Relaxed structures from a DFT study of Sb on Se's site in free-standing monolayer 2H-WSe2

They can include metastable forms and reference structures, such as a clean host or a free molecule. Learned potentials proposed many of the starting structures, and made any amorphous part.

A slab (SbSe71W36, charge +2, net moment 1 μB), relaxed in r2SCAN+rVV10:
108
Lattice="19.7951 0 0 -9.8975 17.143 0 0 0 19" pbc="T T F"
Se -0.005 1.898 7.61
Se -1.663 4.764 7.64
Se 1.658 4.756 7.65
Se -3.301 7.63 7.644
Se 3.3 7.627 7.648
Se 13.193 7.621 7.647
Se -1.648 10.482 7.645
Se 1.652 10.48 7.647
Se 8.246 10.474 7.65
Se 11.548 10.472 7.648
Se -6.591 13.327 7.648
Se -3.295 13.335 7.648
Se -8.252 16.178 7.648
Se 3.291 1.911 7.66
Se 6.603 1.901 7.652
Se 9.896 1.904 7.659
Se 13.194 1.903 7.651
Se 16.507 1.912 7.664
Se 4.95 4.761 7.658
Se 8.246 4.761 7.653
Se 11.546 4.761 7.651
Se 14.839 4.764 7.652
Se 0 7.62 7.657
Se 6.599 7.617 7.652
Se 9.895 7.616 7.655
Se -4.948 10.477 7.653
Se 4.949 10.475 7.656
Se 0.001 13.335 7.658
Se 3.3 13.337 7.651
Se 6.595 13.33 7.65
Se 9.897 13.323 7.652
Se -4.949 16.19 7.659
Se -1.648 16.192 7.652
Se 1.653 16.192 7.653
Se 4.951 16.191 7.656
Se 8.259 16.19 7.662
W 0.024 0.043 9.318
W 6.604 0 9.323
W 13.196 0.002 9.323
W 1.58 2.833 9.302
W -1.585 2.864 9.31
W 4.957 2.853 9.322
W 8.244 2.86 9.325
W 11.549 2.859 9.322
W 14.837 2.86 9.32
W -3.303 5.726 9.312
W -0.009 5.693 9.31
W 3.299 5.725 9.318
W 6.599 5.716 9.321
W 9.897 5.709 9.322
W 13.192 5.72 9.317
W -1.656 8.583 9.316
W 1.655 8.58 9.318
W 4.95 8.566 9.322
W 8.245 8.572 9.321
W 11.547 8.571 9.319
W 14.844 8.568 9.317
W -3.294 11.432 9.317
W 0.002 11.423 9.319
W 3.296 11.433 9.319
W 6.601 11.428 9.321
W 9.899 11.417 9.318
W 13.193 11.428 9.318
W -4.944 14.277 9.32
W -1.653 14.29 9.321
W 1.654 14.289 9.322
W 4.95 14.282 9.322
W 8.247 14.273 9.319
W 11.552 14.273 9.316
W -6.617 17.136 9.317
W 0.002 17.138 9.322
W 6.604 17.14 9.319
Se 3.281 1.902 10.97
Se 6.6 1.901 10.995
Se 9.898 1.904 10.988
Se 13.196 1.905 10.993
Se 16.512 1.913 10.969
Se -1.655 4.772 10.983
Se 1.641 4.758 10.974
Se 4.946 4.762 10.987
Se 8.247 4.763 10.992
Se 11.548 4.763 10.99
Se 14.843 4.767 10.983
Se -3.299 7.627 10.985
Se -0.002 7.613 10.973
Se 3.296 7.625 10.991
Se 6.599 7.618 10.991
Se 9.897 7.617 10.986
Se 13.195 7.621 10.988
Se -4.948 10.475 10.982
Se -1.648 10.48 10.989
Se 1.65 10.479 10.99
Se 4.948 10.476 10.985
Se 8.248 10.474 10.989
Se 11.549 10.472 10.989
Se -6.593 13.328 10.988
Se -3.296 13.332 10.991
Se 0 13.332 10.984
Se 3.299 13.335 10.991
Se 6.598 13.331 10.991
Se 9.899 13.323 10.985
Se -8.246 16.178 10.987
Se -4.954 16.19 10.982
Se -1.648 16.19 10.993
Se 1.652 16.19 10.992
Se 4.953 16.192 10.988
Se 8.259 16.189 10.976
Sb -0.004 1.899 11.39

A slab (SbSe71W36, charge +1), relaxed in r2SCAN+rVV10:
108
Lattice="19.7951 0 0 -9.8975 17.143 0 0 0 19" pbc="T T F"
Se -1.665 4.774 7.631
Se 1.659 4.767 7.642
Se -3.302 7.63 7.648
Se -1.648 10.486 7.647
Se -0.007 1.888 7.651
Se 3.279 1.904 7.676
Se 6.598 1.901 7.661
Se 9.897 1.904 7.667
Se 13.2 1.902 7.663
Se 16.519 1.906 7.686
Se 4.947 4.756 7.666
Se 8.244 4.758 7.662
Se 11.548 4.757 7.661
Se 14.842 4.758 7.661
Se 0.001 7.621 7.663
Se 3.301 7.628 7.651
Se 6.6 7.616 7.656
Se 9.895 7.612 7.658
Se 13.193 7.619 7.651
Se -4.948 10.476 7.653
Se 1.654 10.485 7.651
Se 4.948 10.475 7.659
Se 8.245 10.473 7.655
Se 11.549 10.471 7.65
Se -6.594 13.329 7.656
Se -3.293 13.337 7.653
Se 0.002 13.338 7.661
Se 3.301 13.34 7.66
Se 6.598 13.333 7.662
Se 9.897 13.319 7.654
Se -8.247 16.175 7.657
Se -4.949 16.19 7.663
Se -1.65 16.195 7.662
Se 1.657 16.195 7.666
Se 4.952 16.191 7.664
Se 8.254 16.188 7.678
W 6.597 0.002 9.33
W 13.205 0.004 9.334
W 4.953 2.849 9.331
W -1.582 2.909 9.319
W 1.578 2.874 9.304
W 8.244 2.857 9.332
W 11.549 2.856 9.331
W 14.84 2.859 9.332
W -3.296 5.724 9.315
W -0.011 5.685 9.313
W 3.292 5.725 9.32
W 6.596 5.716 9.326
W 9.897 5.708 9.327
W 13.196 5.721 9.323
W -1.657 8.588 9.316
W 1.657 8.585 9.319
W 4.95 8.567 9.324
W 8.247 8.57 9.323
W 11.545 8.569 9.32
W 14.844 8.569 9.318
W -3.296 11.432 9.318
W 0.002 11.426 9.321
W 3.299 11.433 9.324
W 6.597 11.425 9.324
W 9.9 11.415 9.321
W 13.197 11.424 9.318
W -4.941 14.279 9.323
W -1.65 14.289 9.326
W 1.651 14.288 9.329
W 4.95 14.286 9.33
W 8.257 14.269 9.327
W 11.543 14.272 9.32
W -6.616 17.114 9.328
W 0.002 17.141 9.331
W 6.6 17.119 9.336
W 0.03 0.01 9.35
Se 3.266 1.899 10.967
Se 6.596 1.902 11.002
Se 9.897 1.904 10.996
Se 13.199 1.907 11.003
Se 16.526 1.915 10.97
Se -1.652 4.788 11.001
Se 1.637 4.772 10.987
Se 4.942 4.761 10.989
Se 8.244 4.763 10.994
Se 11.55 4.764 10.992
Se 14.847 4.769 10.987
Se -3.299 7.63 10.983
Se -0.002 7.616 10.968
Se 3.296 7.628 10.99
Se 6.599 7.619 10.992
Se 9.897 7.616 10.988
Se 13.195 7.623 10.989
Se -4.948 10.475 10.983
Se -1.649 10.482 10.989
Se 1.65 10.481 10.991
Se 4.948 10.474 10.989
Se 8.248 10.472 10.989
Se 11.551 10.47 10.988
Se -6.595 13.326 10.985
Se -3.295 13.331 10.992
Se -0.001 13.331 10.989
Se 3.299 13.334 10.995
Se 6.601 13.328 10.993
Se 9.901 13.313 10.991
Se -8.238 16.16 11.008
Se -4.951 16.184 10.992
Se -1.65 16.19 10.995
Se 1.653 16.191 10.996
Se 4.949 16.186 11.005
Se 8.257 16.173 10.996
Sb -0.003 1.888 11.369

A slab (SbSe71W36, charge +1, net moment 2 μB), relaxed in r2SCAN+rVV10:
108
Lattice="19.7951 0 0 -9.8975 17.143 0 0 0 19" pbc="T T F"
Se 0.001 1.905 7.628
Se 6.602 1.902 7.644
Se 9.897 1.903 7.648
Se 13.193 1.901 7.644
Se 16.498 1.909 7.649
Se 4.952 4.763 7.649
Se 8.249 4.761 7.643
Se 11.547 4.761 7.643
Se 14.845 4.763 7.649
Se -3.297 7.622 7.645
Se 3.299 7.623 7.645
Se 6.599 7.62 7.644
Se 9.898 7.619 7.646
Se 13.198 7.619 7.644
Se -4.948 10.476 7.649
Se -1.648 10.476 7.645
Se 1.65 10.476 7.645
Se 4.949 10.477 7.649
Se 8.248 10.476 7.644
Se 11.548 10.476 7.644
Se -6.595 13.332 7.645
Se -3.298 13.333 7.645
Se 0 13.333 7.65
Se 3.299 13.334 7.645
Se 6.596 13.332 7.645
Se 9.898 13.33 7.65
Se -1.65 16.189 7.644
Se 1.65 16.189 7.644
Se 3.298 1.91 7.65
Se -1.652 4.756 7.651
Se 1.653 4.757 7.651
Se 0.001 7.616 7.653
Se -8.253 16.191 7.652
Se -4.951 16.191 7.653
Se 4.951 16.191 7.652
Se 8.254 16.19 7.65
W -0.001 0.04 9.311
W 3.293 0.006 9.316
W 6.603 0.001 9.314
W 13.192 0 9.313
W 16.504 0.005 9.314
W -1.617 2.834 9.311
W 1.618 2.837 9.312
W 4.956 2.857 9.313
W 8.247 2.858 9.312
W 11.548 2.858 9.312
W 14.84 2.855 9.312
W -3.302 5.72 9.312
W 0.001 5.704 9.315
W 3.303 5.72 9.313
W 6.603 5.716 9.311
W 9.898 5.711 9.31
W 13.194 5.716 9.311
W -4.948 8.569 9.313
W -1.652 8.575 9.314
W 1.653 8.575 9.314
W 4.95 8.57 9.313
W 8.247 8.573 9.311
W 11.549 8.572 9.311
W -6.6 11.429 9.313
W -3.295 11.43 9.313
W 0.001 11.425 9.313
W 3.297 11.431 9.313
W 6.601 11.429 9.313
W 9.898 11.424 9.311
W -8.244 14.28 9.313
W -4.946 14.281 9.315
W -1.652 14.287 9.313
W 1.653 14.287 9.313
W 4.948 14.281 9.314
W 8.245 14.28 9.313
W 0 17.139 9.312
Se 3.3 1.908 10.977
Se 6.602 1.903 10.981
Se 9.897 1.904 10.976
Se 13.193 1.902 10.981
Se 16.496 1.905 10.977
Se -1.65 4.758 10.976
Se 1.652 4.759 10.977
Se 4.953 4.764 10.977
Se 8.25 4.762 10.978
Se 11.547 4.762 10.978
Se 14.843 4.763 10.977
Se -3.298 7.622 10.982
Se 0.001 7.617 10.977
Se 3.3 7.623 10.982
Se 6.601 7.62 10.979
Se 9.898 7.618 10.975
Se 13.196 7.619 10.979
Se -4.948 10.476 10.977
Se -1.648 10.477 10.982
Se 1.65 10.478 10.982
Se 4.949 10.476 10.977
Se 8.249 10.475 10.979
Se 11.548 10.474 10.979
Se -6.595 13.332 10.982
Se -3.297 13.333 10.982
Se 0.001 13.333 10.977
Se 3.298 13.333 10.981
Se 6.596 13.332 10.982
Se 9.898 13.329 10.978
Se -8.25 16.193 10.976
Se -4.949 16.191 10.977
Se -1.648 16.189 10.981
Se 1.649 16.189 10.981
Se 4.951 16.191 10.976
Se 8.251 16.192 10.976
Sb 0.002 1.907 11.372

A slab (SbSe71W36, net moment 1 μB), relaxed in r2SCAN+rVV10:
108
Lattice="19.7951 0 0 -9.8975 17.143 0 0 0 19" pbc="T T F"
Se -1.654 4.77 7.645
Se 1.652 4.767 7.647
Se -0.001 1.893 7.677
Se 3.283 1.902 7.676
Se 6.595 1.902 7.663
Se 9.898 1.904 7.666
Se 13.201 1.902 7.664
Se 16.514 1.903 7.679
Se 4.946 4.756 7.663
Se 8.246 4.757 7.661
Se 11.548 4.757 7.66
Se 14.847 4.758 7.661
Se -3.3 7.625 7.65
Se 0.001 7.621 7.658
Se 3.3 7.623 7.652
Se 6.598 7.615 7.655
Se 9.897 7.613 7.656
Se 13.196 7.616 7.652
Se -4.947 10.477 7.653
Se -1.648 10.483 7.65
Se 1.651 10.482 7.652
Se 4.948 10.476 7.655
Se 8.246 10.473 7.654
Se 11.548 10.473 7.652
Se -6.595 13.332 7.657
Se -3.297 13.338 7.656
Se 0.002 13.338 7.659
Se 3.3 13.338 7.659
Se 6.597 13.333 7.66
Se 9.897 13.326 7.655
Se -8.246 16.184 7.666
Se -4.95 16.193 7.665
Se -1.65 16.194 7.664
Se 1.653 16.194 7.665
Se 4.953 16.193 7.667
Se 8.25 16.188 7.672
W 6.597 0.001 9.331
W 9.899 -0.001 9.33
W 13.201 0.001 9.332
W -1.61 2.89 9.326
W 1.61 2.88 9.321
W 4.949 2.853 9.329
W 8.245 2.855 9.33
W 11.55 2.855 9.329
W 14.845 2.857 9.329
W -3.295 5.722 9.317
W -0.004 5.704 9.319
W 3.293 5.721 9.319
W 6.597 5.715 9.323
W 9.897 5.71 9.324
W 13.198 5.716 9.322
W -4.95 8.572 9.317
W -1.653 8.581 9.316
W 1.654 8.58 9.318
W 4.949 8.57 9.32
W 8.247 8.569 9.32
W 11.548 8.569 9.318
W -6.597 11.425 9.318
W -3.297 11.431 9.318
W 0.001 11.43 9.32
W 3.299 11.431 9.321
W 6.598 11.425 9.321
W 9.898 11.421 9.319
W -4.945 14.283 9.325
W -1.649 14.287 9.325
W 1.651 14.287 9.326
W 4.948 14.285 9.327
W 8.252 14.274 9.325
W 11.545 14.274 9.322
W -6.607 17.122 9.334
W 6.605 17.126 9.337
W -9.888 17.14 9.351
Se 3.277 1.905 10.981
Se 6.595 1.904 10.998
Se 9.898 1.905 10.994
Se 13.201 1.905 10.998
Se 16.516 1.91 10.982
Se -1.647 4.782 10.998
Se 1.642 4.775 10.994
Se 4.944 4.764 10.987
Se 8.246 4.763 10.99
Se 11.549 4.763 10.989
Se 14.849 4.766 10.986
Se -3.299 7.626 10.982
Se -0.001 7.623 10.976
Se 3.298 7.624 10.985
Se 6.598 7.619 10.987
Se 9.898 7.618 10.985
Se 13.197 7.621 10.985
Se -4.947 10.475 10.982
Se -1.649 10.48 10.985
Se 1.65 10.479 10.986
Se 4.948 10.475 10.985
Se 8.248 10.472 10.985
Se 11.549 10.472 10.984
Se -6.596 13.326 10.986
Se -3.297 13.331 10.989
Se 0 13.332 10.988
Se 3.299 13.331 10.991
Se 6.599 13.327 10.989
Se 9.899 13.319 10.988
Se -8.242 16.166 11.005
Se -4.947 16.185 10.996
Se -1.649 16.189 10.994
Se 1.651 16.189 10.994
Se 4.948 16.186 10.999
Se 8.25 16.171 11.003
Sb -0.003 1.887 11.355

A slab (SbSe71W36, charge +1, net moment 2 μB), relaxed in HSE06:
108
Lattice="19.7233 0 0 -9.8616 17.0809 0 0 0 19" pbc="T T F"
Se -0.001 1.899 7.613
Se 3.287 1.906 7.649
Se 6.58 1.897 7.652
Se 9.862 1.898 7.658
Se 13.144 1.897 7.653
Se 16.436 1.906 7.65
Se -1.65 4.74 7.651
Se 1.65 4.74 7.65
Se 4.936 4.748 7.657
Se 8.22 4.746 7.654
Se 11.504 4.746 7.655
Se 14.788 4.747 7.658
Se -3.288 7.596 7.653
Se 0 7.59 7.66
Se 3.289 7.597 7.652
Se 6.576 7.593 7.655
Se 9.862 7.592 7.658
Se 13.148 7.593 7.655
Se -4.931 10.438 7.659
Se -1.643 10.439 7.654
Se 1.644 10.439 7.654
Se 4.932 10.438 7.659
Se 8.218 10.437 7.655
Se 11.506 10.437 7.655
Se -6.571 13.282 7.652
Se -3.286 13.284 7.654
Se 0 13.285 7.659
Se 3.287 13.285 7.654
Se 6.571 13.282 7.652
Se 9.862 13.28 7.657
Se -8.226 16.129 7.65
Se -4.931 16.132 7.658
Se -1.642 16.131 7.653
Se 1.643 16.131 7.654
Se 4.932 16.132 7.659
Se 8.225 16.129 7.65
W -0.001 0.048 9.3
W 3.275 0.008 9.31
W 6.579 0.002 9.317
W 13.145 0.002 9.318
W 16.449 0.008 9.312
W -1.604 2.823 9.301
W 1.604 2.823 9.3
W 4.937 2.845 9.314
W 8.216 2.849 9.318
W 11.507 2.849 9.319
W 14.787 2.845 9.315
W -3.289 5.699 9.316
W 0 5.678 9.312
W 3.289 5.699 9.315
W 6.579 5.696 9.317
W 9.862 5.692 9.319
W 13.145 5.696 9.318
W -1.647 8.543 9.318
W 1.648 8.543 9.318
W 4.932 8.537 9.319
W 8.217 8.542 9.319
W 11.507 8.542 9.32
W 14.792 8.538 9.32
W -3.285 11.389 9.319
W 0 11.384 9.319
W 3.285 11.389 9.318
W 6.578 11.388 9.319
W 9.862 11.383 9.318
W 13.146 11.388 9.319
W -8.214 14.231 9.314
W -4.93 14.23 9.317
W -1.646 14.236 9.318
W 1.647 14.236 9.318
W 4.931 14.229 9.318
W 8.214 14.231 9.315
W 0 17.078 9.318
Se 3.282 1.898 10.97
Se 6.576 1.897 10.982
Se 9.862 1.898 10.979
Se 13.147 1.897 10.983
Se 16.442 1.898 10.972
Se -1.64 4.738 10.971
Se 1.642 4.738 10.971
Se 4.934 4.746 10.977
Se 8.219 4.745 10.982
Se 11.505 4.745 10.983
Se 14.79 4.746 10.978
Se -3.287 7.593 10.983
Se 0 7.585 10.973
Se 3.287 7.593 10.983
Se 6.576 7.592 10.983
Se 9.862 7.592 10.981
Se 13.148 7.592 10.983
Se -4.931 10.439 10.98
Se -1.643 10.439 10.983
Se 1.644 10.439 10.983
Se 4.931 10.438 10.979
Se 8.219 10.438 10.983
Se 11.505 10.438 10.983
Se -6.573 13.285 10.982
Se -3.287 13.286 10.982
Se 0 13.285 10.978
Se 3.287 13.285 10.983
Se 6.573 13.285 10.982
Se 9.862 13.283 10.978
Se -8.222 16.139 10.97
Se -4.936 16.135 10.972
Se -1.644 16.132 10.982
Se 1.644 16.131 10.982
Se 4.936 16.135 10.973
Se 8.222 16.138 10.971
Sb 0.001 1.899 11.387

A slab (SbSe71W36, charge +1), relaxed in HSE06:
108
Lattice="19.7233 0 0 -9.8616 17.0809 0 0 0 19" pbc="T T F"
Se 0 1.877 7.621
Se -1.663 4.756 7.623
Se 1.664 4.757 7.622
Se 3.256 1.899 7.683
Se 6.568 1.896 7.671
Se 9.862 1.899 7.68
Se 13.155 1.896 7.672
Se 16.467 1.898 7.683
Se 4.934 4.739 7.67
Se 8.217 4.739 7.673
Se 11.507 4.738 7.674
Se 14.791 4.738 7.672
Se -3.294 7.605 7.651
Se 0 7.602 7.66
Se 3.294 7.606 7.65
Se 6.578 7.587 7.661
Se 9.862 7.581 7.669
Se 13.146 7.586 7.662
Se -4.931 10.438 7.662
Se 4.931 10.439 7.662
Se 8.216 10.428 7.66
Se 11.507 10.428 7.66
Se -1.645 10.452 7.653
Se 1.645 10.452 7.652
Se -6.572 13.279 7.662
Se -3.286 13.291 7.663
Se 0 13.294 7.669
Se 3.285 13.291 7.663
Se 6.572 13.279 7.663
Se 9.862 13.264 7.654
Se -8.224 16.117 7.662
Se -4.934 16.134 7.669
Se -1.647 16.139 7.675
Se 1.647 16.139 7.675
Se 4.932 16.133 7.669
Se 8.223 16.115 7.661
W -0.002 0.013 9.341
W 6.566 0.005 9.337
W 9.861 0 9.339
W 13.157 0.004 9.338
W 4.927 2.844 9.334
W 8.21 2.844 9.34
W 11.513 2.844 9.34
W 14.797 2.842 9.335
W -1.543 2.894 9.288
W 1.543 2.898 9.289
W -3.274 5.705 9.315
W 0.001 5.658 9.297
W 3.274 5.705 9.314
W 6.573 5.697 9.329
W 9.862 5.686 9.335
W 13.151 5.696 9.331
W 4.933 8.537 9.322
W 8.217 8.535 9.327
W 11.507 8.535 9.327
W 14.79 8.537 9.323
W -1.654 8.557 9.314
W 1.654 8.557 9.313
W -3.286 11.391 9.323
W 0 11.388 9.322
W 3.285 11.391 9.323
W 6.576 11.381 9.323
W 9.862 11.371 9.323
W 13.148 11.381 9.323
W -4.931 14.232 9.327
W -1.647 14.237 9.332
W 1.647 14.237 9.332
W 4.93 14.232 9.328
W 8.228 14.216 9.32
W 11.496 14.216 9.321
W -6.598 17.047 9.327
W 6.599 17.046 9.326
Se 3.228 1.9 10.953
Se 6.562 1.898 11.004
Se 9.861 1.898 11
Se 13.161 1.897 11.006
Se 16.496 1.897 10.953
Se 4.92 4.749 10.985
Se 8.212 4.745 10.997
Se 11.511 4.745 10.998
Se 14.804 4.748 10.987
Se -1.627 4.764 10.981
Se 1.629 4.767 10.982
Se -3.283 7.602 10.983
Se 0 7.586 10.954
Se 3.284 7.602 10.982
Se 6.573 7.592 10.992
Se 9.862 7.588 10.992
Se 13.151 7.592 10.993
Se -4.93 10.437 10.984
Se -1.643 10.443 10.986
Se 1.643 10.443 10.986
Se 4.93 10.437 10.984
Se 8.217 10.431 10.989
Se 11.507 10.432 10.989
Se -6.577 13.278 10.985
Se -3.29 13.285 10.992
Se 0 13.284 10.989
Se 3.289 13.284 10.993
Se 6.577 13.277 10.985
Se 9.862 13.263 10.987
Se -8.225 16.102 10.995
Se -4.941 16.128 10.994
Se -1.649 16.133 10.997
Se 1.648 16.132 10.998
Se 4.941 16.128 10.993
Se 8.224 16.101 10.996
Sb 0.002 1.867 11.379

A slab (SbSe71W36, charge +1), relaxed in HSE06:
108
Lattice="19.7233 0 0 -9.8616 17.0809 0 0 0 19" pbc="T T F"
Se 0 1.898 7.62
Se 6.579 1.896 7.65
Se 3.287 1.904 7.651
Se 9.862 1.898 7.655
Se 13.146 1.897 7.652
Se 16.439 1.906 7.653
Se -1.649 4.738 7.655
Se 1.649 4.741 7.652
Se 4.934 4.748 7.657
Se 8.219 4.745 7.652
Se 11.505 4.745 7.651
Se 14.788 4.747 7.655
Se -3.287 7.594 7.653
Se 0.001 7.589 7.66
Se 3.289 7.597 7.651
Se 6.576 7.593 7.652
Se 9.862 7.591 7.655
Se 13.148 7.592 7.652
Se -4.931 10.438 7.656
Se -1.643 10.439 7.651
Se 1.644 10.439 7.652
Se 4.932 10.438 7.657
Se 8.218 10.437 7.652
Se 11.506 10.437 7.653
Se -6.571 13.282 7.651
Se -3.287 13.285 7.652
Se 0 13.285 7.656
Se 3.287 13.285 7.651
Se 6.572 13.282 7.651
Se 9.861 13.281 7.657
Se -8.224 16.13 7.653
Se -4.931 16.132 7.658
Se -1.644 16.132 7.652
Se 1.643 16.131 7.65
Se 4.933 16.133 7.659
Se 8.226 16.129 7.651
W -0.003 0.045 9.303
W 3.278 0.006 9.313
W 6.578 0.003 9.316
W 13.143 0 9.316
W 16.448 0.012 9.313
W -1.603 2.82 9.311
W 1.607 2.827 9.303
W 4.938 2.845 9.315
W 8.216 2.848 9.316
W 11.506 2.849 9.316
W 14.789 2.848 9.315
W -0.004 5.679 9.314
W 3.288 5.701 9.315
W 6.579 5.697 9.315
W 9.863 5.692 9.316
W 13.145 5.696 9.315
W 16.432 5.696 9.316
W -1.646 8.545 9.317
W 1.649 8.543 9.317
W 4.932 8.537 9.317
W 8.217 8.542 9.316
W 11.507 8.541 9.316
W 14.792 8.538 9.317
W -6.576 11.388 9.317
W -3.284 11.388 9.316
W 0 11.384 9.316
W 3.285 11.39 9.316
W 6.578 11.388 9.317
W 9.861 11.382 9.316
W -8.214 14.229 9.315
W -4.93 14.229 9.317
W -1.646 14.235 9.316
W 1.647 14.236 9.316
W 4.931 14.228 9.316
W 8.213 14.231 9.316
W 0.001 17.078 9.315
Se 3.283 1.899 10.971
Se 6.577 1.897 10.982
Se 9.862 1.897 10.977
Se 13.147 1.896 10.979
Se 16.439 1.898 10.976
Se -1.643 4.74 10.975
Se 1.641 4.739 10.972
Se 4.934 4.747 10.976
Se 8.219 4.745 10.979
Se 11.504 4.745 10.98
Se 14.788 4.747 10.978
Se -3.287 7.594 10.98
Se 0 7.587 10.973
Se 3.288 7.595 10.983
Se 6.576 7.592 10.981
Se 9.862 7.591 10.977
Se 13.148 7.592 10.98
Se -4.93 10.438 10.977
Se -1.643 10.44 10.981
Se 1.643 10.439 10.981
Se 4.931 10.439 10.977
Se 8.218 10.437 10.981
Se 11.505 10.437 10.98
Se -6.572 13.284 10.982
Se -3.286 13.285 10.98
Se 0.001 13.285 10.976
Se 3.286 13.286 10.981
Se 6.572 13.284 10.982
Se 9.861 13.281 10.977
Se -8.222 16.136 10.971
Se -4.934 16.134 10.974
Se -1.643 16.131 10.98
Se 1.643 16.131 10.981
Se 4.935 16.134 10.972
Se 8.221 16.138 10.972
Sb 0.001 1.899 11.38

A slab (SbSe71W36, net moment 1 μB), relaxed in HSE06:
108
Lattice="19.7233 0 0 -9.8616 17.0809 0 0 0 19" pbc="T T F"
Se -1.649 4.755 7.645
Se 1.647 4.753 7.647
Se -0.002 1.887 7.675
Se 3.269 1.896 7.678
Se 6.569 1.896 7.668
Se 9.862 1.898 7.671
Se 13.155 1.897 7.669
Se 16.455 1.897 7.682
Se 4.928 4.74 7.668
Se 8.216 4.74 7.667
Se 11.506 4.74 7.667
Se 14.793 4.741 7.667
Se -3.289 7.598 7.656
Se 0 7.597 7.661
Se 3.289 7.597 7.657
Se 6.574 7.588 7.661
Se 9.861 7.585 7.663
Se 13.148 7.588 7.66
Se -4.93 10.439 7.659
Se -1.643 10.445 7.656
Se 1.645 10.445 7.657
Se 4.93 10.438 7.661
Se 8.216 10.433 7.66
Se 11.506 10.433 7.659
Se -6.572 13.282 7.662
Se -3.286 13.289 7.662
Se 0.001 13.291 7.664
Se 3.288 13.29 7.664
Se 6.573 13.283 7.664
Se 9.861 13.275 7.659
Se -8.217 16.123 7.667
Se -4.934 16.134 7.67
Se -1.645 16.136 7.669
Se 1.647 16.136 7.67
Se 4.937 16.135 7.672
Se 8.22 16.127 7.672
W 6.572 0.002 9.332
W 9.862 0 9.331
W 13.153 0.002 9.333
W 4.928 2.844 9.33
W 8.214 2.844 9.332
W 11.509 2.845 9.332
W 14.795 2.847 9.331
W -1.6 2.885 9.32
W 1.6 2.876 9.315
W -3.282 5.701 9.319
W -0.004 5.686 9.317
W 3.28 5.701 9.32
W 6.572 5.694 9.326
W 9.861 5.689 9.327
W 13.15 5.695 9.325
W -4.932 8.54 9.32
W -1.647 8.55 9.318
W 1.648 8.549 9.319
W 4.931 8.54 9.322
W 8.217 8.536 9.323
W 11.506 8.536 9.322
W -6.574 11.383 9.321
W -3.286 11.39 9.321
W 0 11.39 9.321
W 3.287 11.39 9.323
W 6.574 11.384 9.323
W 9.862 11.378 9.321
W -4.929 14.232 9.326
W -1.644 14.235 9.327
W 1.645 14.236 9.328
W 4.931 14.233 9.328
W 8.222 14.221 9.324
W 11.503 14.221 9.323
W -9.854 17.075 9.348
W -6.588 17.06 9.333
W 6.587 17.064 9.336
Se 3.258 1.898 10.976
Se 6.568 1.897 10.995
Se 9.862 1.898 10.992
Se 13.155 1.899 10.996
Se 16.463 1.903 10.979
Se 4.924 4.746 10.985
Se 8.215 4.745 10.989
Se 11.508 4.745 10.989
Se 14.797 4.749 10.985
Se -1.637 4.766 10.993
Se 1.632 4.76 10.989
Se -3.286 7.599 10.982
Se -0.001 7.595 10.973
Se 3.285 7.597 10.983
Se 6.573 7.591 10.986
Se 9.862 7.589 10.985
Se 13.15 7.592 10.985
Se -4.93 10.438 10.982
Se -1.643 10.442 10.983
Se 1.643 10.442 10.984
Se 4.93 10.437 10.984
Se 8.217 10.433 10.984
Se 11.507 10.433 10.983
Se -6.573 13.278 10.984
Se -3.286 13.283 10.987
Se 0 13.285 10.986
Se 3.287 13.284 10.989
Se 6.575 13.279 10.987
Se 9.863 13.27 10.986
Se -8.215 16.106 11.002
Se -4.932 16.127 10.991
Se -1.644 16.131 10.991
Se 1.645 16.132 10.992
Se 4.933 16.129 10.994
Se 8.221 16.109 11
Sb -0.003 1.874 11.355
